Relaxed crystal structures

Bi2MgO6 (P42/mnm), no spin, relaxed in r2SCAN:
{"group": "P4_2/mnm", "cell": {"a": 4.843, "c": 9.761}, "sites": [["Mg", "2a", 0, 0, 0], ["Bi", "4e", 0, 0, 0.333], ["O", "4f", 0.3035, 0.3035, 0], ["O", "8j", 0.3074, 0.3074, 0.3344]]}
